Relaxed crystal structures

Mg2HgCdSe4 (I-42m), relaxed in r2SCAN+rVV10:
{"group": "I-42m", "cell": {"a": 6.047, "c": 11.946}, "sites": [["Mg", "4d", 0, 0.5, 0.25], ["Hg", "2a", 0, 0, 0], ["Cd", "2b", 0, 0, 0.5], ["Se", "8i", 0.2481, 0.2481, 0.3686]]}
